Relaxed structures from a DFT study of interstitial Mo at the 1/2⟨111⟩ screw dislocation in Mo (Im-3m)

They can include metastable forms and reference structures, such as a clean host or a free molecule. Learned potentials proposed many of the starting structures, and made any amorphous part.

The defect in the perfect supercell (Mo217), relaxed in PBEsol with the first 36 atoms held:
217
Lattice="20.444 0 -0.9035 11.4997 19.9182 0 0 0 8.1315" pbc="T T T"
Mo 7.667 0 0
Mo 7.667 8.853 0
Mo 7.667 13.279 0
Mo 19.166 15.492 0
Mo 6.389 11.066 0.904
Mo 10.222 13.279 0.904
Mo 25.555 13.279 0.904
Mo 21.722 15.492 0.904
Mo 17.889 17.705 0.904
Mo 8.944 11.066 1.807
Mo 16.611 15.492 1.807
Mo 20.444 17.705 1.807
Mo 7.667 0 2.711
Mo 7.667 8.853 2.711
Mo 7.667 13.279 2.711
Mo 19.166 15.492 2.711
Mo 6.389 11.066 3.614
Mo 10.222 13.279 3.614
Mo 25.555 13.279 3.614
Mo 21.722 15.492 3.614
Mo 17.889 17.705 3.614
Mo 8.944 11.066 4.518
Mo 16.611 15.492 4.518
Mo 20.444 17.705 4.518
Mo 7.667 0 5.421
Mo 7.667 8.853 5.421
Mo 7.667 13.279 5.421
Mo 19.166 15.492 5.421
Mo 6.389 11.066 6.325
Mo 10.222 13.279 6.325
Mo 25.555 13.279 6.325
Mo 21.722 15.492 6.325
Mo 17.889 17.705 6.325
Mo 8.944 11.066 7.228
Mo 16.611 15.492 7.228
Mo 20.444 17.705 7.228
Mo 14.818 4.327 -0.238
Mo 19.196 1.98 -0.126
Mo 3.849 2.203 0.012
Mo 11.46 2.182 -0.011
Mo 7.663 4.428 0
Mo 3.858 6.654 0.008
Mo 11.469 6.666 -0.001
Mo 19.16 6.652 0.011
Mo 15.319 8.89 0.005
Mo 23.01 8.88 0.006
Mo 11.495 11.073 0.001
Mo 19.172 11.08 0.005
Mo 15.334 13.286 0.002
Mo 23.001 13.283 0.003
Mo 11.5 15.483 -0.001
Mo 26.83 15.483 -0.004
Mo 15.34 17.697 0.001
Mo 22.995 17.695 -0.004
Mo 26.825 19.903 -0.012
Mo 16.84 4.718 0.716
Mo 13.995 2.139 0.911
Mo 6.394 2.207 0.906
Mo 2.615 4.432 0.911
Mo 10.184 4.424 0.901
Mo 6.398 6.647 0.908
Mo 14.043 6.647 0.896
Mo 21.783 6.714 0.896
Mo 10.215 8.866 0.902
Mo 17.901 8.906 0.904
Mo 14.049 11.085 0.906
Mo 21.727 11.077 0.908
Mo 17.892 13.287 0.905
Mo 14.059 15.487 0.905
Mo 10.219 17.681 0.894
Mo 25.55 17.694 0.899
Mo 14.061 19.907 0.906
Mo 21.714 19.904 0.9
Mo 29.376 19.865 0.904
Mo 18.943 4.135 1.093
Mo 1.29 2.207 1.815
Mo 8.936 2.206 1.803
Mo 16.618 2.201 1.796
Mo 5.15 4.428 1.81
Mo 12.719 4.421 1.8
Mo 8.94 6.646 1.805
Mo 5.119 8.867 1.811
Mo 12.773 8.864 1.805
Mo 20.452 8.868 1.819
Mo 16.614 11.09 1.817
Mo 24.282 11.076 1.812
Mo 12.774 13.284 1.806
Mo 20.447 13.288 1.811
Mo 8.941 15.484 1.806
Mo 24.276 15.488 1.805
Mo 12.784 17.686 1.805
Mo 28.105 17.691 1.802
Mo 16.619 19.905 1.808
Mo 24.267 19.891 1.802
Mo 16.58 6.872 1.933
Mo 20.963 4.527 2.048
Mo 3.865 2.187 2.712
Mo 11.476 2.199 2.703
Mo 7.671 4.425 2.711
Mo 3.874 6.671 2.722
Mo 11.485 6.65 2.699
Mo 19.172 6.653 2.727
Mo 15.312 8.916 2.737
Mo 23.014 8.877 2.722
Mo 11.493 11.074 2.71
Mo 19.173 11.08 2.718
Mo 15.333 13.289 2.713
Mo 23.001 13.283 2.713
Mo 11.499 15.485 2.709
Mo 26.828 15.485 2.705
Mo 15.338 17.698 2.71
Mo 22.996 17.694 2.705
Mo 11.514 19.881 2.706
Mo 26.83 19.904 2.705
Mo 19.2 2.128 2.757
Mo 15.25 4.43 2.756
Mo 6.402 2.203 3.615
Mo 14.029 2.187 3.601
Mo 10.202 4.424 3.601
Mo 17.881 4.433 3.612
Mo 6.401 6.651 3.616
Mo 14.024 6.667 3.616
Mo 10.213 8.865 3.608
Mo 17.911 8.896 3.649
Mo 14.043 11.088 3.617
Mo 21.726 11.076 3.622
Mo 17.893 13.288 3.617
Mo 14.056 15.488 3.615
Mo 10.225 17.689 3.612
Mo 25.551 17.695 3.61
Mo 14.067 19.907 3.615
Mo 21.715 19.905 3.609
Mo 29.385 19.893 3.609
Mo 2.776 4.421 3.691
Mo 21.756 6.697 3.667
Mo 1.327 2.191 4.543
Mo 8.935 2.204 4.511
Mo 16.606 2.208 4.502
Mo 5.174 4.425 4.54
Mo 12.725 4.421 4.483
Mo 8.937 6.649 4.512
Mo 16.598 6.663 4.545
Mo 5.119 8.867 4.523
Mo 12.76 8.873 4.516
Mo 20.449 8.865 4.53
Mo 16.613 11.088 4.529
Mo 24.282 11.075 4.524
Mo 12.776 13.282 4.519
Mo 20.447 13.287 4.521
Mo 8.939 15.484 4.515
Mo 24.277 15.488 4.516
Mo 12.783 17.694 4.514
Mo 28.104 17.685 4.505
Mo 16.62 19.908 4.52
Mo 24.262 19.894 4.501
Mo 20.481 4.428 4.595
Mo 15.297 4.424 5.345
Mo 3.867 2.194 5.442
Mo 11.47 2.194 5.399
Mo 19.18 2.189 5.394
Mo 7.667 4.426 5.421
Mo 19.172 6.644 5.436
Mo 3.864 6.659 5.444
Mo 11.467 6.659 5.401
Mo 15.318 8.885 5.422
Mo 23.016 8.877 5.438
Mo 11.494 11.071 5.423
Mo 19.173 11.086 5.434
Mo 15.334 13.286 5.423
Mo 23 13.283 5.423
Mo 11.499 15.484 5.419
Mo 26.83 15.484 5.418
Mo 15.339 17.7 5.42
Mo 22.995 17.696 5.415
Mo 11.515 19.886 5.42
Mo 26.828 19.906 5.409
Mo 6.397 2.204 6.331
Mo 14.022 2.156 6.272
Mo 10.161 4.427 6.303
Mo 17.896 4.42 6.328
Mo 6.399 6.649 6.332
Mo 14.006 6.662 6.3
Mo 21.749 6.666 6.338
Mo 10.213 8.863 6.322
Mo 17.892 8.877 6.33
Mo 14.05 11.077 6.329
Mo 21.726 11.076 6.329
Mo 17.894 13.287 6.328
Mo 14.057 15.489 6.323
Mo 10.22 17.683 6.314
Mo 25.551 17.695 6.318
Mo 14.073 19.898 6.327
Mo 21.714 19.905 6.319
Mo 29.366 19.874 6.29
Mo 2.609 4.431 6.36
Mo 1.31 2.186 7.227
Mo 8.933 2.202 7.226
Mo 16.605 2.199 7.212
Mo 5.132 4.428 7.242
Mo 12.56 4.431 7.152
Mo 20.528 4.423 7.183
Mo 8.932 6.65 7.227
Mo 16.578 6.724 7.182
Mo 5.119 8.866 7.234
Mo 12.766 8.864 7.228
Mo 20.447 8.867 7.234
Mo 16.608 11.082 7.231
Mo 24.282 11.077 7.234
Mo 12.777 13.283 7.227
Mo 20.449 13.286 7.234
Mo 8.94 15.483 7.225
Mo 24.276 15.488 7.226
Mo 12.79 17.683 7.226
Mo 28.104 17.691 7.221
Mo 16.62 19.906 7.235
Mo 24.263 19.894 7.217
Mo 11.521 19.855 8.105

The defect in the perfect supercell (Mo217), relaxed in PBEsol with the first 36 atoms held:
217
Lattice="20.444 0 -0.9035 11.4997 19.9182 0 0 0 8.1315" pbc="T T T"
Mo 7.667 0 0
Mo 7.667 8.853 0
Mo 7.667 13.279 0
Mo 19.166 15.492 0
Mo 6.389 11.066 0.904
Mo 10.222 13.279 0.904
Mo 25.555 13.279 0.904
Mo 21.722 15.492 0.904
Mo 17.889 17.705 0.904
Mo 8.944 11.066 1.807
Mo 16.611 15.492 1.807
Mo 20.444 17.705 1.807
Mo 7.667 0 2.711
Mo 7.667 8.853 2.711
Mo 7.667 13.279 2.711
Mo 19.166 15.492 2.711
Mo 6.389 11.066 3.614
Mo 10.222 13.279 3.614
Mo 25.555 13.279 3.614
Mo 21.722 15.492 3.614
Mo 17.889 17.705 3.614
Mo 8.944 11.066 4.518
Mo 16.611 15.492 4.518
Mo 20.444 17.705 4.518
Mo 7.667 0 5.421
Mo 7.667 8.853 5.421
Mo 7.667 13.279 5.421
Mo 19.166 15.492 5.421
Mo 6.389 11.066 6.325
Mo 10.222 13.279 6.325
Mo 25.555 13.279 6.325
Mo 21.722 15.492 6.325
Mo 17.889 17.705 6.325
Mo 8.944 11.066 7.228
Mo 16.611 15.492 7.228
Mo 20.444 17.705 7.228
Mo 19.336 1.702 -0.24
Mo 15.13 4.337 -0.121
Mo 3.846 2.208 -0.001
Mo 11.483 2.199 -0.008
Mo 7.668 4.428 0
Mo 3.846 6.646 0.003
Mo 11.491 6.638 0.005
Mo 19.18 6.639 0.013
Mo 15.305 8.915 0.011
Mo 23.008 8.866 0.006
Mo 11.488 11.072 0.004
Mo 19.183 11.088 0.006
Mo 15.336 13.289 0.004
Mo 23.002 13.282 0.003
Mo 11.5 15.473 -0.004
Mo 26.827 15.482 -0.005
Mo 15.352 17.695 -0.005
Mo 22.994 17.699 -0.003
Mo 26.826 19.902 -0.013
Mo 18.664 3.66 0.69
Mo 6.394 2.213 0.903
Mo 14.021 2.177 0.902
Mo 2.592 4.432 0.908
Mo 10.206 4.424 0.904
Mo 6.393 6.643 0.905
Mo 14.049 6.644 0.913
Mo 21.757 6.676 0.905
Mo 10.208 8.855 0.906
Mo 17.922 8.948 0.898
Mo 14.033 11.106 0.907
Mo 21.73 11.076 0.909
Mo 17.898 13.293 0.908
Mo 14.064 15.481 0.903
Mo 10.219 17.653 0.892
Mo 25.547 17.695 0.899
Mo 29.356 19.822 0.91
Mo 14.097 19.9 0.901
Mo 21.716 19.912 0.902
Mo 17.114 5.193 1.118
Mo 5.126 -0.002 1.805
Mo 1.285 2.209 1.798
Mo 8.941 2.21 1.806
Mo 16.598 2.214 1.795
Mo 5.128 4.429 1.807
Mo 12.742 4.421 1.803
Mo 8.94 6.64 1.808
Mo 5.117 8.859 1.809
Mo 12.736 8.871 1.81
Mo 20.451 8.869 1.821
Mo 16.615 11.118 1.819
Mo 24.283 11.072 1.81
Mo 12.77 13.29 1.808
Mo 20.45 13.289 1.812
Mo 8.935 15.478 1.803
Mo 24.275 15.489 1.805
Mo 12.8 17.665 1.804
Mo 28.095 17.683 1.802
Mo 24.269 19.905 1.802
Mo 20.648 4.517 1.929
Mo 16.441 7.152 2.047
Mo 19.208 2.143 2.747
Mo 3.842 2.215 2.706
Mo 11.488 2.207 2.708
Mo 7.666 4.425 2.711
Mo 11.488 6.645 2.712
Mo 3.85 6.654 2.719
Mo 19.171 6.658 2.731
Mo 23.007 8.867 2.717
Mo 11.481 11.077 2.716
Mo 19.179 11.094 2.724
Mo 15.333 13.298 2.715
Mo 23.003 13.283 2.713
Mo 11.498 15.482 2.708
Mo 26.826 15.483 2.704
Mo 15.345 17.699 2.707
Mo 22.995 17.698 2.706
Mo 11.528 19.857 2.7
Mo 26.822 19.909 2.704
Mo 15.244 4.415 2.763
Mo 15.211 9.045 2.79
Mo 6.397 2.212 3.613
Mo 14.037 2.198 3.61
Mo 2.616 4.44 3.637
Mo 10.214 4.426 3.612
Mo 17.9 4.417 3.616
Mo 6.394 6.644 3.616
Mo 14.013 6.671 3.645
Mo 21.746 6.68 3.649
Mo 10.209 8.857 3.617
Mo 14.018 11.124 3.638
Mo 21.727 11.076 3.622
Mo 17.893 13.295 3.621
Mo 14.062 15.487 3.615
Mo 10.222 17.673 3.606
Mo 25.549 17.697 3.609
Mo 14.074 19.911 3.6
Mo 21.719 19.911 3.611
Mo 29.381 19.882 3.598
Mo 17.919 8.916 3.666
Mo 1.316 2.198 4.513
Mo 8.94 2.209 4.515
Mo 16.611 2.203 4.503
Mo 5.132 4.428 4.519
Mo 12.744 4.424 4.518
Mo 20.472 4.427 4.54
Mo 8.94 6.641 4.517
Mo 5.117 8.86 4.521
Mo 12.742 8.875 4.544
Mo 20.453 8.863 4.532
Mo 16.611 11.105 4.541
Mo 24.282 11.071 4.521
Mo 12.77 13.289 4.523
Mo 20.451 13.288 4.524
Mo 8.937 15.478 4.511
Mo 24.274 15.49 4.515
Mo 12.792 17.682 4.503
Mo 28.099 17.678 4.501
Mo 16.626 19.916 4.511
Mo 24.264 19.902 4.505
Mo 16.592 6.673 4.595
Mo 19.186 2.18 5.344
Mo 3.856 2.208 5.418
Mo 11.485 2.202 5.412
Mo 7.667 4.426 5.421
Mo 15.306 4.426 5.399
Mo 11.478 6.645 5.425
Mo 19.166 6.65 5.437
Mo 3.848 6.651 5.431
Mo 23.013 8.87 5.434
Mo 11.484 11.071 5.43
Mo 19.178 11.093 5.438
Mo 15.332 13.293 5.429
Mo 23.003 13.281 5.424
Mo 11.501 15.478 5.413
Mo 26.826 15.483 5.415
Mo 15.349 17.701 5.412
Mo 22.995 17.7 5.418
Mo 11.522 19.87 5.386
Mo 26.825 19.909 5.407
Mo 15.311 8.901 5.457
Mo 6.394 2.212 6.325
Mo 14.032 2.172 6.29
Mo 2.589 4.429 6.324
Mo 10.202 4.424 6.323
Mo 17.878 4.436 6.323
Mo 6.393 6.644 6.327
Mo 14.018 6.655 6.329
Mo 21.741 6.655 6.329
Mo 10.208 8.855 6.332
Mo 17.896 8.889 6.341
Mo 14.041 11.089 6.34
Mo 21.729 11.074 6.33
Mo 17.896 13.293 6.331
Mo 14.063 15.482 6.319
Mo 10.222 17.666 6.301
Mo 25.55 17.695 6.317
Mo 14.091 19.896 6.298
Mo 21.717 19.911 6.322
Mo 29.358 19.855 6.272
Mo 1.321 2.182 7.198
Mo 8.94 2.209 7.226
Mo 16.606 2.195 7.208
Mo 5.12 4.427 7.23
Mo 12.718 4.413 7.205
Mo 20.534 4.438 7.176
Mo 8.937 6.641 7.229
Mo 16.57 6.71 7.192
Mo 5.114 8.86 7.231
Mo 12.76 8.86 7.242
Mo 20.456 8.862 7.235
Mo 16.611 11.098 7.236
Mo 24.282 11.073 7.233
Mo 12.771 13.284 7.227
Mo 20.451 13.288 7.235
Mo 8.94 15.476 7.222
Mo 24.274 15.488 7.226
Mo 12.815 17.647 7.205
Mo 28.098 17.677 7.216
Mo 16.625 19.914 7.226
Mo 24.27 19.904 7.222
Mo 11.622 19.727 8.053

The defect in the perfect supercell (Mo217), relaxed in PBEsol with the first 30 atoms held:
217
Lattice="20.444 0 -0.9035 11.4997 19.9182 0 0 0 8.1315" pbc="T T T"
Mo 7.667 8.853 0
Mo 23 13.279 0
Mo 19.166 15.492 0
Mo 10.222 8.853 0.904
Mo 6.389 11.066 0.904
Mo 17.889 13.279 0.904
Mo 21.722 15.492 0.904
Mo 8.944 6.639 1.807
Mo 20.444 13.279 1.807
Mo 20.444 17.705 1.807
Mo 7.667 8.853 2.711
Mo 23 13.279 2.711
Mo 19.166 15.492 2.711
Mo 10.222 8.853 3.614
Mo 6.389 11.066 3.614
Mo 17.889 13.279 3.614
Mo 21.722 15.492 3.614
Mo 8.944 6.639 4.518
Mo 20.444 13.279 4.518
Mo 20.444 17.705 4.518
Mo 7.667 8.853 5.421
Mo 23 13.279 5.421
Mo 19.166 15.492 5.421
Mo 10.222 8.853 6.325
Mo 6.389 11.066 6.325
Mo 17.889 13.279 6.325
Mo 21.722 15.492 6.325
Mo 8.944 6.639 7.228
Mo 20.444 13.279 7.228
Mo 20.444 17.705 7.228
Mo 19.449 1.16 -0.229
Mo 7.676 0 -0.004
Mo 3.847 2.214 -0.015
Mo 11.489 2.211 0.006
Mo 7.669 4.428 -0.002
Mo 15.228 4.452 -0.008
Mo 11.482 6.639 0.005
Mo 19.171 6.646 0.004
Mo 15.307 8.892 0.003
Mo 23.01 8.868 -0.003
Mo 11.488 11.063 -0.001
Mo 19.171 11.077 0.002
Mo 7.661 13.272 0.001
Mo 15.338 13.266 -0.002
Mo 11.491 15.45 -0.004
Mo 26.821 15.477 0.003
Mo 15.383 17.677 -0.014
Mo 22.992 17.703 0.005
Mo 30.659 17.699 -0.004
Mo 26.786 19.903 0.002
Mo 18.884 3.266 0.228
Mo 10.218 -0.002 0.906
Mo 6.398 2.216 0.897
Mo 14.04 2.212 0.918
Mo 2.601 4.442 0.901
Mo 10.211 4.426 0.908
Mo 6.396 6.642 0.899
Mo 14.004 6.667 0.918
Mo 21.743 6.673 0.897
Mo 17.894 8.894 0.907
Mo 14.043 11.078 0.905
Mo 21.725 11.073 0.903
Mo 10.212 13.267 0.9
Mo 25.551 13.275 0.903
Mo 14.077 15.452 0.9
Mo 29.38 15.483 0.902
Mo 17.905 17.704 0.899
Mo 25.535 17.694 0.912
Mo 14.16 19.893 0.912
Mo 29.208 19.795 1.028
Mo 17.515 4.835 1.132
Mo 5.137 0.003 1.801
Mo 12.767 -0.002 1.816
Mo 1.282 2.216 1.789
Mo 8.943 2.212 1.808
Mo 16.59 2.217 1.833
Mo 5.122 4.429 1.8
Mo 12.75 4.429 1.821
Mo 20.5 4.498 1.848
Mo 5.117 8.858 1.806
Mo 12.756 8.865 1.811
Mo 20.445 8.87 1.806
Mo 8.939 11.06 1.805
Mo 16.608 11.085 1.812
Mo 24.281 11.07 1.808
Mo 12.769 13.27 1.803
Mo 16.622 15.484 1.803
Mo 24.271 15.486 1.809
Mo 12.813 17.645 1.799
Mo 28.069 17.66 1.834
Mo 16.496 6.841 1.889
Mo 7.673 0.001 2.705
Mo 3.842 2.22 2.702
Mo 11.493 2.213 2.718
Mo 19.168 2.193 2.713
Mo 7.668 4.427 2.707
Mo 11.485 6.643 2.718
Mo 3.843 6.651 2.706
Mo 19.159 6.692 2.734
Mo 15.296 8.915 2.736
Mo 23.006 8.865 2.707
Mo 11.488 11.065 2.71
Mo 19.169 11.079 2.713
Mo 7.662 13.27 2.709
Mo 15.338 13.272 2.71
Mo 11.494 15.473 2.696
Mo 26.818 15.472 2.713
Mo 15.361 17.686 2.702
Mo 22.994 17.701 2.714
Mo 11.534 19.843 2.746
Mo 26.787 19.911 2.748
Mo 15.264 4.435 2.77
Mo 6.396 2.215 3.609
Mo 14.044 2.211 3.63
Mo 2.574 4.436 3.607
Mo 10.214 4.425 3.62
Mo 6.394 6.643 3.61
Mo 14.019 6.662 3.64
Mo 21.737 6.671 3.611
Mo 17.886 8.893 3.638
Mo 14.042 11.077 3.617
Mo 21.726 11.074 3.613
Mo 10.211 13.264 3.607
Mo 25.552 13.277 3.615
Mo 14.069 15.467 3.599
Mo 10.215 17.664 3.613
Mo 17.904 17.702 3.607
Mo 25.536 17.696 3.624
Mo 14.087 19.906 3.599
Mo 21.721 19.915 3.617
Mo 29.375 19.894 3.64
Mo 17.872 4.46 3.682
Mo 1.285 2.208 4.497
Mo 8.944 2.213 4.518
Mo 16.603 2.218 4.538
Mo 5.127 4.432 4.507
Mo 12.751 4.429 4.535
Mo 20.456 4.452 4.491
Mo 5.118 8.858 4.514
Mo 12.758 8.864 4.526
Mo 20.45 8.875 4.519
Mo 8.938 11.062 4.516
Mo 16.61 11.078 4.525
Mo 24.279 11.068 4.517
Mo 12.772 13.266 4.509
Mo 8.936 15.47 4.516
Mo 16.627 15.48 4.509
Mo 24.27 15.487 4.522
Mo 12.805 17.66 4.481
Mo 28.094 17.674 4.52
Mo 16.636 19.915 4.5
Mo 24.26 19.913 4.528
Mo 16.581 6.685 4.553
Mo 7.673 0 5.415
Mo 3.843 2.216 5.405
Mo 11.492 2.211 5.426
Mo 19.163 2.234 5.418
Mo 7.666 4.429 5.418
Mo 15.3 4.438 5.436
Mo 3.851 6.649 5.411
Mo 11.483 6.641 5.428
Mo 19.172 6.681 5.421
Mo 15.316 8.877 5.436
Mo 23.012 8.874 5.418
Mo 11.488 11.063 5.42
Mo 19.172 11.079 5.427
Mo 7.66 13.271 5.422
Mo 15.339 13.267 5.418
Mo 11.499 15.451 5.397
Mo 26.825 15.48 5.425
Mo 15.367 17.683 5.394
Mo 22.993 17.702 5.425
Mo 11.515 19.885 5.352
Mo 26.813 19.909 5.428
Mo 10.22 -0.001 6.328
Mo 6.394 2.213 6.317
Mo 14.045 2.206 6.333
Mo 2.6 4.434 6.287
Mo 10.214 4.425 6.33
Mo 17.853 4.502 6.289
Mo 6.394 6.644 6.321
Mo 14.026 6.658 6.333
Mo 21.762 6.685 6.297
Mo 17.891 8.871 6.338
Mo 14.043 11.072 6.325
Mo 21.724 11.075 6.326
Mo 10.214 13.264 6.322
Mo 25.55 13.274 6.324
Mo 14.089 15.429 6.299
Mo 10.227 17.653 6.301
Mo 17.902 17.701 6.316
Mo 25.544 17.694 6.329
Mo 29.331 19.847 6.284
Mo 14.123 19.91 6.265
Mo 20.623 4.551 7.104
Mo 12.89 17.503 7.145
Mo 1.297 2.209 7.202
Mo 8.944 2.213 7.227
Mo 16.606 2.211 7.246
Mo 5.121 4.428 7.219
Mo 12.751 4.423 7.234
Mo 16.573 6.699 7.236
Mo 5.117 8.859 7.226
Mo 12.763 8.86 7.232
Mo 20.45 8.862 7.229
Mo 8.938 11.06 7.226
Mo 16.613 11.073 7.231
Mo 24.28 11.07 7.229
Mo 12.774 13.258 7.222
Mo 8.941 15.476 7.229
Mo 16.629 15.479 7.224
Mo 24.271 15.487 7.23
Mo 28.088 17.673 7.234
Mo 16.637 19.915 7.214
Mo 24.266 19.916 7.235
Mo 11.873 19.509 7.903
Mo 3.852 6.651 8.123

The defect in the perfect supercell (Mo217), relaxed in PBEsol with the first 24 atoms held:
217
Lattice="20.444 0 -0.9035 11.4997 19.9182 0 0 0 8.1315" pbc="T T T"
Mo 11.5 11.066 0
Mo 23 13.279 0
Mo 19.166 15.492 0
Mo 6.389 11.066 0.904
Mo 21.722 15.492 0.904
Mo 8.944 6.639 1.807
Mo 8.944 11.066 1.807
Mo 20.444 17.705 1.807
Mo 11.5 11.066 2.711
Mo 23 13.279 2.711
Mo 19.166 15.492 2.711
Mo 6.389 11.066 3.614
Mo 21.722 15.492 3.614
Mo 8.944 6.639 4.518
Mo 8.944 11.066 4.518
Mo 20.444 17.705 4.518
Mo 11.5 11.066 5.421
Mo 23 13.279 5.421
Mo 19.166 15.492 5.421
Mo 6.389 11.066 6.325
Mo 21.722 15.492 6.325
Mo 8.944 6.639 7.228
Mo 8.944 11.066 7.228
Mo 20.444 17.705 7.228
Mo 19.419 3.277 -0.189
Mo 7.671 0.001 -0.002
Mo 3.845 2.217 -0.016
Mo 11.491 2.214 0.007
Mo 7.676 4.428 -0.005
Mo 15.283 4.445 -0.001
Mo 11.491 6.642 0.004
Mo 19.169 6.656 -0.01
Mo 7.675 8.857 0
Mo 15.323 8.872 0
Mo 23.023 8.895 -0.004
Mo 19.162 11.084 -0.002
Mo 7.665 13.266 0.005
Mo 15.337 13.278 -0.001
Mo 11.504 15.483 0.002
Mo 26.81 15.454 0.004
Mo 15.354 17.695 -0.009
Mo 22.985 17.704 0.005
Mo 26.738 19.895 -0.003
Mo 18.914 1.158 0.188
Mo 10.212 0 0.908
Mo 6.398 2.215 0.897
Mo 14.043 2.214 0.919
Mo 10.218 4.427 0.906
Mo 2.651 4.454 0.906
Mo 6.405 6.644 0.898
Mo 14.034 6.655 0.911
Mo 21.759 6.701 0.893
Mo 10.221 8.856 0.902
Mo 17.885 8.868 0.9
Mo 14.052 11.072 0.903
Mo 21.723 11.084 0.898
Mo 10.227 13.268 0.904
Mo 17.891 13.287 0.9
Mo 25.549 13.267 0.906
Mo 14.065 15.478 0.902
Mo 10.219 17.694 0.912
Mo 17.898 17.706 0.899
Mo 25.51 17.678 0.916
Mo 14.105 19.905 0.903
Mo 17.695 4.578 1.035
Mo 29.043 19.533 1.138
Mo 5.124 0.001 1.8
Mo 12.754 -0.002 1.821
Mo 1.28 2.209 1.788
Mo 8.945 2.215 1.808
Mo 16.595 2.212 1.829
Mo 5.135 4.428 1.799
Mo 12.765 4.428 1.815
Mo 20.481 4.509 1.848
Mo 16.565 6.696 1.834
Mo 5.126 8.863 1.802
Mo 12.768 8.861 1.809
Mo 20.445 8.878 1.793
Mo 16.608 11.079 1.806
Mo 24.283 11.076 1.805
Mo 12.779 13.275 1.806
Mo 20.444 13.289 1.806
Mo 8.948 15.451 1.81
Mo 16.616 15.491 1.806
Mo 24.262 15.48 1.812
Mo 12.799 17.673 1.8
Mo 28.007 17.516 1.882
Mo 7.669 0.002 2.707
Mo 3.843 2.213 2.7
Mo 11.494 2.213 2.718
Mo 19.159 2.223 2.711
Mo 7.675 4.428 2.705
Mo 15.285 4.437 2.749
Mo 11.492 6.644 2.714
Mo 3.861 6.662 2.7
Mo 19.161 6.689 2.708
Mo 7.675 8.855 2.708
Mo 15.318 8.878 2.714
Mo 23.017 8.881 2.696
Mo 19.163 11.086 2.702
Mo 7.665 13.26 2.714
Mo 15.337 13.279 2.71
Mo 26.8 15.434 2.735
Mo 11.499 15.478 2.71
Mo 15.345 17.697 2.706
Mo 22.987 17.701 2.718
Mo 11.555 19.846 2.756
Mo 26.767 19.91 2.768
Mo 10.216 0 3.62
Mo 6.396 2.215 3.609
Mo 14.047 2.216 3.628
Mo 2.588 4.443 3.596
Mo 10.221 4.428 3.617
Mo 17.878 4.454 3.64
Mo 6.404 6.645 3.607
Mo 14.035 6.651 3.624
Mo 21.754 6.691 3.578
Mo 10.219 8.856 3.615
Mo 17.884 8.882 3.611
Mo 14.053 11.07 3.614
Mo 21.724 11.087 3.605
Mo 10.223 13.266 3.616
Mo 17.888 13.286 3.613
Mo 25.549 13.268 3.619
Mo 14.06 15.483 3.609
Mo 10.215 17.649 3.642
Mo 17.897 17.706 3.61
Mo 25.522 17.685 3.639
Mo 14.075 19.912 3.608
Mo 29.368 19.885 3.689
Mo 20.464 4.466 4.441
Mo 5.129 -0.001 4.505
Mo 1.284 2.219 4.495
Mo 8.944 2.214 4.518
Mo 16.605 2.213 4.539
Mo 5.137 4.434 4.5
Mo 12.759 4.431 4.529
Mo 16.595 6.675 4.519
Mo 5.13 8.867 4.508
Mo 12.77 8.859 4.521
Mo 20.449 8.9 4.493
Mo 16.61 11.075 4.518
Mo 24.285 11.079 4.513
Mo 12.778 13.275 4.516
Mo 20.444 13.288 4.515
Mo 8.94 15.451 4.54
Mo 16.617 15.491 4.513
Mo 24.261 15.48 4.526
Mo 12.793 17.676 4.515
Mo 24.252 19.914 4.535
Mo 28.079 17.658 4.553
Mo 7.668 0 5.418
Mo 3.842 2.215 5.406
Mo 11.493 2.215 5.426
Mo 19.173 2.209 5.42
Mo 7.673 4.428 5.415
Mo 15.313 4.438 5.427
Mo 11.491 6.643 5.425
Mo 3.868 6.664 5.396
Mo 19.174 6.701 5.392
Mo 7.674 8.857 5.419
Mo 15.327 8.867 5.424
Mo 23.034 8.915 5.395
Mo 19.166 11.085 5.418
Mo 7.664 13.263 5.429
Mo 15.335 13.28 5.42
Mo 11.505 15.469 5.423
Mo 26.817 15.467 5.435
Mo 15.352 17.699 5.41
Mo 22.986 17.703 5.428
Mo 11.511 19.897 5.394
Mo 26.801 19.906 5.438
Mo 21.826 6.835 6.248
Mo 10.214 0 6.33
Mo 6.395 2.216 6.317
Mo 14.046 2.217 6.335
Mo 2.622 4.439 6.266
Mo 10.22 4.426 6.328
Mo 17.832 4.504 6.278
Mo 6.403 6.648 6.317
Mo 14.042 6.652 6.328
Mo 10.22 8.855 6.325
Mo 17.889 8.872 6.324
Mo 14.052 11.071 6.324
Mo 21.723 11.09 6.32
Mo 10.226 13.266 6.332
Mo 17.888 13.285 6.322
Mo 25.551 13.271 6.327
Mo 14.069 15.472 6.32
Mo 10.227 17.661 6.326
Mo 17.895 17.704 6.321
Mo 25.529 17.686 6.334
Mo 29.352 19.841 6.283
Mo 14.103 19.913 6.286
Mo 20.791 4.818 6.991
Mo 5.123 0.002 7.22
Mo 12.755 0.002 7.236
Mo 1.293 2.219 7.206
Mo 8.944 2.213 7.228
Mo 16.608 2.223 7.246
Mo 5.135 4.432 7.214
Mo 12.765 4.43 7.235
Mo 16.589 6.677 7.234
Mo 5.13 8.867 7.223
Mo 12.772 8.859 7.228
Mo 20.441 8.899 7.223
Mo 16.609 11.075 7.227
Mo 24.284 11.079 7.226
Mo 12.78 13.272 7.228
Mo 20.444 13.29 7.227
Mo 8.944 15.472 7.241
Mo 16.619 15.489 7.225
Mo 24.265 15.484 7.233
Mo 28.074 17.649 7.238
Mo 12.823 17.655 7.2
Mo 11.692 19.772 7.999
Mo 3.88 6.67 8.118
